Relaxed surfaces of Ga5Ti4Li2Na (P4/nmm)

Miller indices refer to the conventional cell with roughly a = 4.0 Å, c = 27.2 Å. A slab's termination, or an adsorbate's site, needn't be the most stable one. Unless it was free, the lattice is the bulk crystal's, which may come from another functional.

A (001) slab (10 Ga, 4 Li, 2 Na and 8 Ti atoms), relaxed in r2SCAN+rVV10:
24
Lattice="3.9487 0 0 0 3.9487 0 0 0 39.687" pbc="T T F"
Na 1.974 0 7.445
Li 0 0 10.157
Li 1.974 1.974 10.157
Ga 1.974 0 11.98
Ga 0 1.974 11.993
Ti 0 0 13.959
Ti 1.974 1.974 13.959
Ga 1.974 0 15.91
Ga 0 1.974 15.911
Ti 0 0 17.858
Ti 1.974 1.974 17.858
Ga 1.974 0 19.844
Ga 0 1.974 19.843
Ti 0 0 21.829
Ti 1.974 1.974 21.829
Ga 1.974 0 23.776
Ga 0 1.974 23.777
Ti 0 0 25.728
Ti 1.974 1.974 25.728
Ga 1.974 0 27.694
Ga 0 1.974 27.708
Li 0 0 29.53
Li 1.974 1.974 29.53
Na 0 1.974 32.242

A (101) slab (30 Ga, 12 Li, 6 Na and 24 Ti atoms), relaxed in r2SCAN+rVV10:
72
Lattice="3.9487 0 0 0 27.7218 0 0 0 27.3487" pbc="T T F"
Li 0 18.066 7.121
Ga 1.974 19.632 7.792
Ti 0 21.452 8.068
Ga 1.974 23.309 8.227
Ti 0 25.173 8.509
Ga 1.974 27.08 8.695
Ti 0 1.252 8.983
Na 0 14.672 9.115
Ga 1.974 3.132 9.172
Li 0 8.524 9.388
Li 1.974 17.386 9.399
Ti 0 4.979 9.475
Ga 1.974 6.818 9.665
Ga 0 19.193 9.673
Ti 1.974 21.125 10.055
Ga 0 23.029 10.243
Ti 1.974 24.917 10.519
Na 1.974 11.572 10.62
Ga 0 26.832 10.671
Ti 1.974 1.006 10.994
Ga 0 2.905 11.188
Ti 1.974 4.794 11.477
Li 0 17.108 11.464
Ga 0 6.763 11.584
Ga 1.974 18.861 11.678
Li 1.974 8.604 11.779
Ti 0 20.802 11.996
Ga 1.974 22.751 12.227
Ti 0 24.674 12.469
Ga 1.974 26.58 12.684
Ti 0 0.757 12.941
Na 0 14.064 12.883
Ga 1.974 2.683 13.178
Ti 0 4.644 13.436
Li 1.974 16.833 13.497
Ga 1.974 6.602 13.614
Ga 0 18.589 13.735
Li 0 8.357 13.852
Ti 1.974 20.546 13.912
Ga 0 22.508 14.17
Ti 1.974 24.434 14.408
Na 1.974 11.127 14.465
Ga 0 26.332 14.664
Ti 1.974 0.517 14.88
Ga 0 2.44 15.122
Ti 1.974 4.389 15.353
Li 0 16.587 15.57
Ga 0 6.329 15.671
Ga 1.974 18.428 15.765
Li 1.974 8.083 15.885
Ti 0 20.397 15.871
Ga 1.974 22.285 16.16
Ti 0 24.185 16.355
Na 0 13.619 16.729
Ga 1.974 26.08 16.678
Ti 0 0.274 16.83
Ga 1.974 2.162 17.106
Ti 0 4.066 17.294
Ga 1.974 5.998 17.676
Ga 0 18.373 17.684
Li 0 7.805 17.95
Ti 1.974 20.212 17.873
Li 1.974 16.667 17.961
Na 1.974 10.519 18.233
Ga 0 22.059 18.177
Ti 1.974 23.938 18.366
Ga 0 25.833 18.654
Ti 1.974 0.017 18.839
Ga 0 1.881 19.121
Ti 1.974 3.739 19.281
Ga 0 5.558 19.556
Li 1.974 7.125 20.227

A (102) slab (30 Ga, 12 Li, 6 Na and 24 Ti atoms), relaxed in r2SCAN+rVV10 with the first 42 atoms held:
72
Lattice="3.9487 0 0 0 28.553 0 0 0 29.6613" pbc="T T F"
Ti 0 3.473 11.716
Ga 1.974 17.734 11.711
Ga 0 25.823 11.985
Ga 1.974 5.373 12.263
Na 0 12.782 12.34
Ti 0 19.619 12.254
Ti 1.974 27.723 12.531
Li 0 7.118 12.765
Ga 1.974 21.499 12.795
Ga 0 1.048 13.072
Li 1.974 15.428 13.102
Ti 0 23.377 13.335
Na 1.974 9.764 13.526
Ti 1.974 2.927 13.613
Ga 0 17.173 13.604
Ga 1.974 25.276 13.882
Ga 0 4.812 14.155
Ti 1.974 19.073 14.151
Ti 0 27.176 14.429
Li 1.974 6.572 14.662
Ga 0 20.952 14.692
Ga 1.974 0.502 14.969
Li 0 14.882 14.999
Ti 1.974 22.831 15.233
Ti 0 2.381 15.51
Ga 1.974 16.642 15.506
Ga 0 24.731 15.779
Ti 0 18.527 16.048
Ga 1.974 4.281 16.057
Na 0 11.69 16.135
Ti 1.974 26.63 16.326
Li 0 6.026 16.559
Ga 1.974 20.406 16.589
Li 1.974 14.336 16.897
Ga 0 28.508 16.867
Ti 0 22.285 17.13
Na 1.974 8.672 17.321
Ti 1.974 1.835 17.408
Ga 0 16.081 17.399
Ga 1.974 24.184 17.676
Ti 1.974 17.981 17.946
Ga 0 3.72 17.95
Li 0 17.674 7.041
Ga 1.974 19.134 7.931
Ti 0 20.891 8.494
Na 0 14.098 8.576
Ga 1.974 22.715 8.967
Li 1.974 16.679 9.188
Ti 0 24.53 9.561
Ga 0 18.403 9.722
Ga 1.974 26.396 10.061
Ti 1.974 20.24 10.397
Ti 0 28.263 10.638
Ga 0 22.108 10.887
Ga 1.974 1.604 11.128
Li 0 16.045 11.159
Ti 1.974 23.943 11.481
Ti 0 26.064 18.18
Li 1.974 5.409 18.502
Ga 0 19.85 18.534
Ga 1.974 27.899 18.774
Ti 1.974 21.744 19.023
Ti 0 1.214 19.264
Ga 0 23.611 19.6
Ga 1.974 3.051 19.939
Ti 1.974 25.477 20.101
Li 0 4.775 20.473
Ga 0 27.292 20.694
Na 1.974 7.356 21.085
Ti 1.974 0.563 21.167
Ga 0 2.32 21.73
Li 1.974 3.78 22.621

A (100) slab (30 Ga, 12 Li, 6 Na and 24 Ti atoms), relaxed in r2SCAN+rVV10:
72
Lattice="3.9487 0 0 0 27.4391 0 0 0 24.6917" pbc="T T F"
Li 0 9.085 6.734
Li 0 18.188 7.041
Ga 1.974 7.428 7.229
Ti 0 1.828 7.348
Ga 1.974 3.713 7.268
Ti 0 5.582 7.305
Ga 1.974 27.35 7.33
Ga 1.974 23.55 7.404
Ti 0 25.436 7.417
Ga 1.974 19.848 7.483
Ti 0 21.685 7.503
Na 1.974 12.237 7.619
Ga 0 7.641 9.142
Li 1.974 9.48 9.072
Ga 0 3.777 9.297
Ti 1.974 5.688 9.315
Ga 0 27.386 9.321
Ti 1.974 1.869 9.373
Na 0 15.12 9.408
Li 1.974 17.854 9.39
Ga 0 19.671 9.409
Ga 0 23.556 9.433
Ti 1.974 25.467 9.441
Ti 1.974 21.638 9.517
Ga 1.974 7.783 11.177
Li 0 9.557 11.153
Ti 0 1.9 11.336
Ga 1.974 3.84 11.299
Ti 0 5.816 11.276
Ga 1.974 27.422 11.348
Na 1.974 12.387 11.352
Ga 1.974 19.634 11.448
Ga 1.974 23.563 11.435
Ti 0 25.504 11.403
Li 0 17.859 11.484
Ti 0 21.596 11.482
Ti 1.974 5.843 13.21
Ga 0 7.806 13.244
Li 1.974 9.581 13.207
Ga 0 0.017 13.343
Ti 1.974 1.936 13.288
Ga 0 3.876 13.257
Na 0 15.052 13.34
Ti 1.974 21.623 13.415
Ga 0 23.599 13.392
Ti 1.974 25.539 13.356
Li 1.974 17.882 13.538
Ga 0 19.656 13.515
Ti 0 5.801 15.175
Ti 0 1.972 15.251
Ga 1.974 3.883 15.259
Ga 1.974 7.769 15.283
Li 0 9.586 15.301
Na 1.974 12.319 15.284
Ti 0 25.57 15.319
Ga 1.974 0.053 15.371
Ti 0 21.751 15.377
Ga 1.974 23.662 15.395
Ga 1.974 19.798 15.55
Li 0 17.959 15.619
Na 0 15.202 17.073
Ti 1.974 5.754 17.189
Ga 0 7.591 17.208
Ti 1.974 2.003 17.274
Ga 0 3.89 17.288
Ti 1.974 25.611 17.344
Ga 0 0.089 17.362
Ti 1.974 21.857 17.387
Ga 0 23.726 17.424
Ga 0 20.011 17.462
Li 1.974 9.252 17.65
Li 1.974 18.354 17.957

A (114) slab (40 Ga, 16 Li, 8 Na and 32 Ti atoms), relaxed in r2SCAN+rVV10 with the first 35 atoms held:
96
Lattice="5.5843 0 0 0 29.625 0 0 0 24.9348" pbc="T T F"
Na 1.396 14.425 10.481
Ti 0 25.689 10.544
Ti 2.792 25.689 10.544
Ti 0 4.4 10.923
Ti 2.792 4.4 10.923
Ga 1.396 23.352 11.1
Ga 4.188 23.352 11.1
Ga 1.396 2.062 11.478
Ga 4.188 2.063 11.479
Ti 0 21.014 11.656
Ti 2.792 21.014 11.656
Ti 0 29.351 12.035
Ti 2.792 29.351 12.035
Na 1.396 10.99 12.098
Ga 1.396 18.657 12.204
Ga 4.188 18.671 12.21
Li 0 7.913 12.353
Li 2.792 7.913 12.353
Ga 1.396 26.993 12.582
Ga 4.188 26.994 12.583
Li 0 16.449 12.812
Li 2.792 16.449 12.812
Ga 1.396 5.691 12.955
Ga 4.188 5.705 12.961
Na 4.188 13.372 13.067
Ti 0 24.636 13.13
Ti 2.792 24.636 13.13
Ti 0 3.348 13.509
Ti 2.792 3.348 13.509
Ga 1.396 22.299 13.686
Ga 4.188 22.3 13.686
Ga 1.396 1.01 14.065
Ga 4.188 1.01 14.065
Ti 0 19.961 14.242
Ti 2.792 19.961 14.242
Ga 1.396 29 7.478
Ga 4.188 28.999 7.478
Ga 1.396 7.468 7.615
Li 2.793 19.203 7.58
Li 5.583 19.203 7.58
Ga 4.188 7.525 7.66
Na 4.188 15.753 8.024
Ti 0 26.793 8.05
Ti 2.792 26.793 8.05
Ti 2.793 5.376 8.432
Ti 5.583 5.376 8.432
Ga 1.396 24.414 8.361
Ga 4.188 24.414 8.364
Ga 1.396 3.047 8.783
Ga 4.188 3.049 8.784
Ti 0.001 22.179 9.074
Ti 2.791 22.179 9.074
Ti 0 0.769 9.398
Ti 2.792 0.769 9.398
Na 4.188 11.828 9.373
Li 0.011 8.846 9.592
Li 2.781 8.846 9.592
Ga 1.396 19.916 9.572
Ga 4.188 19.912 9.575
Ga 4.188 28.05 10.032
Ga 1.396 28.05 10.032
Li 0.011 17.659 10.161
Li 2.781 17.659 10.161
Ga 1.396 6.729 10.37
Ga 4.188 6.717 10.368
Ti 0 28.298 14.589
Ti 2.792 28.298 14.589
Na 4.188 9.918 14.748
Ga 4.188 17.647 14.809
Ga 1.396 17.66 14.811
Li 2.802 6.721 15.003
Li 5.575 6.721 15.003
Ga 1.396 25.908 15.198
Ga 4.188 25.908 15.198
Ga 1.396 4.475 15.578
Ga 4.188 4.471 15.58
Li 2.804 15.529 15.591
Li 5.572 15.529 15.591
Ti 0 23.59 15.682
Ti 2.792 23.59 15.682
Na 1.396 12.533 15.755
Ti 2.793 2.205 16.075
Ti 5.584 2.205 16.075
Ga 1.396 21.365 16.365
Ga 4.188 21.367 16.366
Ti 0.001 19.021 16.742
Ti 2.792 19.021 16.742
Ga 1.396 29.598 16.742
Ga 4.188 29.598 16.744
Ti 0 27.306 17.019
Ti 2.792 27.306 17.019
Na 1.396 8.609 17.174
Ga 1.396 16.87 17.511
Li 0.001 5.206 17.567
Li 2.791 5.206 17.567
Ga 4.188 16.924 17.553

A (113) slab (40 Ga, 16 Li, 8 Na and 32 Ti atoms), relaxed in r2SCAN+rVV10 with the first 41 atoms held:
96
Lattice="5.5843 0 0 2.7921 28.6892 0 0 0 27.2128" pbc="T T F"
Li 2.792 8.443 11.572
Li 5.584 8.443 11.572
Ga 4.188 22.891 11.603
Ga 6.98 22.891 11.603
Na 4.188 13.944 11.791
Ti 2.792 0.26 11.993
Ti 5.584 0.26 11.993
Ga 1.396 6.284 12.372
Ga 4.188 6.299 12.377
Ti 2.792 20.613 12.367
Ti 5.584 20.613 12.367
Ga 4.188 26.651 12.751
Ga 6.98 26.652 12.751
Ti 2.792 4 13.135
Ti 5.584 4 13.135
Ga 4.188 18.314 13.125
Ga 6.98 18.329 13.13
Ti 2.792 24.353 13.509
Ti 5.584 24.353 13.509
Na 4.188 10.669 13.711
Ga 1.396 1.722 13.899
Ga 4.188 1.722 13.899
Li 2.792 16.17 13.931
Li 5.584 16.17 13.931
Li 2.792 7.628 14.242
Li 5.584 7.628 14.242
Ga 4.188 22.076 14.274
Ga 6.98 22.076 14.274
Na 1.396 13.129 14.462
Ti 2.792 28.134 14.664
Ti 5.584 28.134 14.664
Ga 1.396 5.484 15.047
Ga 4.188 5.469 15.043
Ti 2.792 19.797 15.038
Ti 5.584 19.797 15.038
Ga 4.188 25.836 15.422
Ga 6.98 25.835 15.421
Ti 2.792 3.185 15.805
Ti 5.584 3.185 15.805
Ga 4.188 17.514 15.8
Ga 6.98 17.499 15.796
Ga 4.188 28.197 7.516
Ga 6.98 28.198 7.516
Ti 2.792 25.987 8.29
Ti 5.584 25.987 8.29
Ga 4.188 23.66 8.825
Ga 6.98 23.661 8.825
Na 1.396 9.657 8.852
Ti 2.792 0.974 9.346
Ti 5.584 0.974 9.346
Ga 4.188 6.902 9.642
Ga 1.396 6.901 9.698
Ti 2.792 21.493 9.727
Ti 5.584 21.493 9.727
Ga 4.188 27.435 10.14
Ga 6.98 27.435 10.14
Ga 4.188 19.267 10.348
Ga 6.98 19.269 10.353
Ti 2.799 4.792 10.516
Ti 5.577 4.792 10.516
Ti 2.792 25.145 10.886
Ti 5.584 25.145 10.886
Ga 1.396 2.544 11.122
Ga 4.188 2.539 11.124
Li 2.785 17.128 11.198
Li 5.591 17.128 11.198
Ti 2.792 23.566 16.137
Ti 5.584 23.566 16.137
Na 1.396 9.797 16.365
Ga 1.396 0.878 16.537
Ga 4.188 0.878 16.537
Li 2.786 15.443 16.736
Li 5.591 15.443 16.736
Li 2.786 6.664 17.003
Li 5.591 6.664 17.003
Ga 4.188 21.393 17.012
Ga 6.98 21.396 17.012
Na 4.188 12.408 17.167
Ti 2.792 27.313 17.278
Ti 5.584 27.313 17.278
Ti 2.789 19.093 17.594
Ti 5.587 19.093 17.594
Ga 1.396 4.477 17.77
Ga 4.188 4.483 17.769
Ti 2.792 2.25 18.434
Ti 5.584 2.25 18.434
Ga 4.188 17.021 18.58
Ga 6.98 17.057 18.619
Na 4.188 8.94 18.935
Ga 1.396 0.018 19.14
Ga 4.188 0.018 19.14
Li 2.795 14.922 19.439
Li 5.582 14.922 19.439
Na 1.396 11.773 19.454
Li 2.793 5.287 19.715
Li 5.583 5.287 19.715

A (114) slab (40 Ga, 16 Li, 8 Na and 32 Ti atoms), relaxed in r2SCAN+rVV10 with the first 37 atoms held:
96
Lattice="5.5843 0 0 0 29.625 0 0 0 25.6495" pbc="T T F"
Ti 0 4.4 10.923
Ti 2.792 4.4 10.923
Ga 1.396 23.352 11.1
Ga 4.188 23.352 11.1
Ga 1.396 2.062 11.478
Ga 4.188 2.063 11.479
Ti 0 21.014 11.656
Ti 2.792 21.014 11.656
Ti 0 29.351 12.035
Ti 2.792 29.351 12.035
Na 1.396 10.99 12.098
Ga 1.396 18.657 12.204
Ga 4.188 18.671 12.21
Li 0 7.913 12.353
Li 2.792 7.913 12.353
Ga 1.396 26.993 12.582
Ga 4.188 26.994 12.583
Li 0 16.449 12.812
Li 2.792 16.449 12.812
Ga 1.396 5.691 12.955
Ga 4.188 5.705 12.961
Na 4.188 13.372 13.067
Ti 0 24.636 13.13
Ti 2.792 24.636 13.13
Ti 0 3.348 13.509
Ti 2.792 3.348 13.509
Ga 1.396 22.299 13.686
Ga 4.188 22.3 13.686
Ga 1.396 1.01 14.065
Ga 4.188 1.01 14.065
Ti 0 19.961 14.242
Ti 2.792 19.961 14.242
Ti 0 28.298 14.621
Ti 2.792 28.298 14.621
Na 4.188 9.937 14.684
Ga 1.396 17.619 14.796
Ga 4.188 17.604 14.79
Ga 1.396 28.966 7.488
Ga 4.188 28.966 7.488
Ti 0 26.751 8.077
Ti 2.792 26.751 8.077
Ga 1.396 24.378 8.399
Ga 4.188 24.378 8.399
Ti 0.002 5.327 8.498
Ti 2.791 5.327 8.498
Ga 1.396 3.043 8.779
Ga 4.188 3.044 8.781
Ti 0 22.136 9.104
Ti 2.792 22.136 9.104
Ti 0 0.758 9.407
Ti 2.792 0.758 9.407
Li 0.006 8.696 9.447
Li 2.786 8.696 9.447
Ga 1.396 19.863 9.519
Ga 4.188 19.863 9.524
Na 4.188 11.831 9.722
Ga 1.396 28.034 10.042
Ga 4.188 28.034 10.042
Li 2.799 17.651 10.173
Li 5.577 17.651 10.173
Ga 1.396 6.725 10.331
Ga 4.188 6.715 10.323
Na 1.396 14.371 10.605
Ti 0 25.669 10.586
Ti 2.792 25.669 10.586
Li 2.796 6.768 14.998
Li 5.58 6.768 14.998
Ga 1.396 25.906 15.194
Ga 4.188 25.906 15.194
Ga 1.396 4.534 15.604
Ga 4.188 4.534 15.607
Li 2.801 15.481 15.55
Li 5.576 15.481 15.55
Na 1.396 12.469 15.66
Ti 0 23.593 15.68
Ti 2.792 23.593 15.68
Ti 0 2.135 16.102
Ti 2.792 2.135 16.102
Ga 1.396 21.367 16.361
Ga 4.188 21.369 16.36
Ti 2.794 19.028 16.725
Ti 5.582 19.028 16.725
Ga 1.396 29.528 16.814
Ga 4.188 29.527 16.813
Ti 0 27.259 17.041
Ti 2.792 27.259 17.041
Na 1.396 9.004 17.056
Ga 1.396 16.883 17.525
Ga 4.188 16.919 17.575
Li 2.796 5.616 17.66
Li 5.58 5.616 17.66
Na 4.188 11.612 17.888
Ga 1.396 3.337 18.068
Ga 4.188 3.344 18.064
Li 0.004 14.719 18.184
Li 2.788 14.719 18.184

A (114) slab (40 Ga, 16 Li, 8 Na and 32 Ti atoms), relaxed in r2SCAN+rVV10 with the first 40 atoms held:
96
Lattice="5.5843 0 0 0 29.625 0 0 0 25.5428" pbc="T T F"
Ti 0 26.193 10.931
Ti 2.792 26.193 10.931
Na 4.188 7.832 10.993
Ga 1.396 15.513 11.106
Ga 4.188 15.499 11.1
Li 0 4.755 11.248
Li 2.792 4.755 11.248
Ga 1.396 23.836 11.479
Ga 4.188 23.835 11.478
Li 0 13.291 11.708
Li 2.792 13.291 11.708
Ga 1.396 2.547 11.857
Ga 4.188 2.533 11.851
Na 1.396 10.214 11.963
Ti 0 21.478 12.026
Ti 2.792 21.478 12.026
Ti 0 0.19 12.405
Ti 2.792 0.19 12.405
Ga 1.396 19.142 12.582
Ga 4.188 19.141 12.582
Ga 1.396 27.477 12.96
Ga 4.188 27.477 12.961
Ti 0 16.804 13.138
Ti 2.792 16.804 13.138
Ti 0 25.14 13.517
Ti 2.792 25.14 13.517
Na 1.396 6.779 13.58
Ga 1.396 14.446 13.686
Ga 4.188 14.461 13.692
Li 0 3.703 13.835
Li 2.792 3.703 13.835
Ga 1.396 22.782 14.064
Ga 4.188 22.783 14.065
Li 0 12.238 14.294
Li 2.792 12.238 14.294
Ga 1.396 1.48 14.437
Ga 4.188 1.495 14.443
Na 4.188 9.162 14.549
Ti 0 20.426 14.612
Ti 2.792 20.426 14.612
Ga 1.396 21.17 7.47
Ga 4.188 21.17 7.469
Ti 2.793 18.962 8.066
Ti 5.584 18.962 8.066
Ga 1.396 16.676 8.512
Ga 4.188 16.675 8.505
Ti 0 27.147 8.5
Ti 2.792 27.147 8.5
Li 2.794 5.545 8.589
Li 5.582 5.545 8.589
Na 1.396 8.682 8.693
Ga 1.396 24.861 8.792
Ga 4.188 24.86 8.791
Li 0.007 14.451 9.08
Li 2.785 14.451 9.08
Ga 1.396 3.358 9.159
Ga 4.188 3.39 9.211
Ti 0 22.575 9.393
Ti 2.792 22.575 9.393
Na 4.188 11.193 9.546
Ti 0.003 1.198 9.887
Ti 2.79 1.198 9.887
Ga 1.396 20.231 10.028
Ga 4.188 20.231 10.028
Ga 1.396 28.535 10.324
Ga 4.188 28.537 10.325
Ti 2.793 17.877 10.608
Ti 5.583 17.877 10.608
Ti 2.793 28.741 14.935
Ti 5.583 28.741 14.935
Ga 1.396 18.084 15.219
Ga 4.188 18.082 15.218
Ga 1.396 26.388 15.515
Ga 4.188 26.387 15.514
Ti 0.003 15.795 15.656
Ti 2.79 15.795 15.656
Na 4.188 5.8 15.997
Ti 0 24.043 16.15
Ti 2.792 24.043 16.15
Ga 4.188 13.604 16.331
Ga 1.396 13.636 16.383
Li 0.007 2.543 16.463
Li 2.785 2.543 16.463
Na 1.396 8.311 16.85
Ga 1.396 21.758 16.75
Ga 4.188 21.758 16.751
Ga 1.396 0.318 17.031
Ga 4.188 0.318 17.037
Li 2.794 11.449 16.953
Li 5.582 11.449 16.953
Ti 0 19.472 17.043
Ti 2.792 19.472 17.043
Ti 2.793 27.657 17.476
Ti 5.584 27.657 17.476
Ga 1.396 25.449 18.073
Ga 4.188 25.449 18.074
